Relaxed crystal structures

Ti2TcSi6 (C222), relaxed in r2SCAN:
{"group": "C222", "cell": {"a": 4.633, "b": 8.11, "c": 6.448}, "sites": [["Ti", "4k", 0.25, 0.25, 0.6646], ["Tc", "2a", 0, 0, 0], ["Si", "4g", 0, 0.334, 0], ["Si", "8l", 0.237, 0.4207, 0.3318]]}
